Relaxed structures: In0.25Ga0.75As/In0.6875Al0.1875Ga0.125P on In0.25Ga0.75As(001)

Each layer is strained to the substrate's lattice, and an alloy is one quasirandom cell.

Bulk In0.6875Al0.1875Ga0.125P, strained in its (001) plane (3 Al, 2 Ga, 11 In and 16 P atoms), relaxed in r2SCAN+rVV10:
32
Lattice="8.1459 0 0 0 8.1459 0 0 0 11.4555" pbc="T T T"
In 0.037 0.041 0.72
In 4.035 0.045 0.724
Al 0.036 4.039 0.709
In 4.039 4.039 0.718
P 6.213 4.058 2.031
P 1.935 3.975 2.148
P 6.108 0.005 2.178
P 2.036 0.107 2.294
Ga 2.017 2.096 3.609
In 6.125 2.087 3.605
In 6.127 6.05 3.608
In 2.019 6.062 3.608
P 0.098 2.14 5.015
P 3.973 2.146 4.985
P 0.011 6.009 5.131
P 4.061 6.002 5.099
In 0.036 0.037 6.444
In 4.031 0.035 6.443
Al 0.032 4.039 6.439
Ga 4.034 4.037 6.428
P 6.107 4.048 7.672
P 2.033 3.971 7.79
P 6.117 0.001 7.874
P 2.023 0.099 7.992
Al 2.023 2.088 9.279
In 6.129 2.086 9.28
In 6.133 6.042 9.279
In 2.021 6.053 9.281
P 3.973 2.052 10.623
P 0.106 2.152 10.711
P 4.068 6.106 10.742
P 0.017 6.002 10.831

A superlattice of the two layers (4 Al, 24 As, 20 Ga, 24 In and 24 P atoms), relaxed in r2SCAN:
96
Lattice="8.1459 0 0 0 8.1459 0 0 0 34.4697" pbc="T T T"
Ga 4.098 0.019 0.704
In 8.117 0.022 0.738
Ga 4.088 4.058 0.732
Ga 8.122 4.051 0.737
As 2.141 0 2.121
As 2.032 4.073 2.053
As 6.103 4.04 2.189
As 6.006 0.03 2.259
Ga 6.086 6.094 3.591
In 2.051 2.055 3.666
Ga 6.084 2.051 3.671
In 2.05 6.091 3.662
As 8.05 2.034 5.143
As 4.193 6.098 5.123
As 8.021 6.111 5.094
As 4.162 2.044 5.175
Ga 4.125 4.092 6.509
Ga 8.087 4.092 6.506
Ga 4.128 8.123 6.517
Ga 8.09 8.125 6.509
As 2.048 4.159 7.808
As 2.037 8.053 7.831
As 6.092 4.072 7.948
As 6.11 0 7.97
In 2.066 2.045 9.332
Ga 6.093 2.05 9.338
Ga 2.063 6.092 9.307
Ga 6.097 6.095 9.328
As 8.143 6.021 10.659
As 8.043 2.128 10.759
As 4.096 6.116 10.758
As 4.189 2.024 10.858
Ga 4.129 4.097 12.185
Ga 8.09 4.103 12.171
Ga 4.146 8.118 12.229
In 8.094 8.117 12.185
As 2.03 4.079 13.448
As 2.124 8.142 13.566
As 6.114 4.109 13.675
As 6.05 8.116 13.792
In 2.027 2.074 15.086
Ga 6.114 2.07 15.098
In 2.026 6.074 15.1
Ga 6.113 6.08 15.183
As 4.165 2.047 16.539
As 8.05 2.129 16.598
As 4.135 6.108 16.596
As 8.081 6.02 16.655
In 8.13 0.026 18.147
Al 8.124 4.05 18.112
In 4.081 4.053 18.147
In 4.083 0.029 18.164
P 1.925 3.97 19.503
P 6.216 4.083 19.498
P 2.03 0.111 19.665
P 6.11 8.134 19.661
Ga 2.011 2.098 20.991
In 6.124 2.092 21.038
In 2.014 6.059 20.981
In 6.128 6.049 21.084
P 0.109 2.144 22.417
P 3.959 2.151 22.384
P 0.038 6.009 22.547
P 4.034 6.001 22.51
In 0.042 0.043 23.843
In 4.021 0.04 23.843
Al 0.038 4.038 23.841
Ga 4.023 4.037 23.831
P 6.108 4.048 25.06
P 2.03 3.967 25.188
P 6.116 0.002 25.263
P 2.02 0.1 25.393
Al 2.021 2.089 26.666
In 6.134 2.088 26.671
In 2.018 6.049 26.666
In 6.137 6.04 26.668
P 3.969 2.055 27.995
P 0.114 2.161 28.096
P 4.065 6.105 28.118
P 0.022 5.993 28.22
In 0.05 0.042 29.538
In 4.021 0.048 29.54
In 4.026 4.038 29.543
Al 0.05 4.036 29.564
P 6.199 4.044 30.84
P 6.108 0.019 30.955
P 1.955 3.976 31.015
P 2.035 0.105 31.125
In 6.108 2.073 32.408
In 6.108 6.065 32.359
Ga 2.037 2.078 32.464
In 2.038 6.078 32.465
P 0.074 2.137 33.81
P 4.003 2.058 33.855
P 8.105 6.007 33.891
P 4.114 6.096 33.932
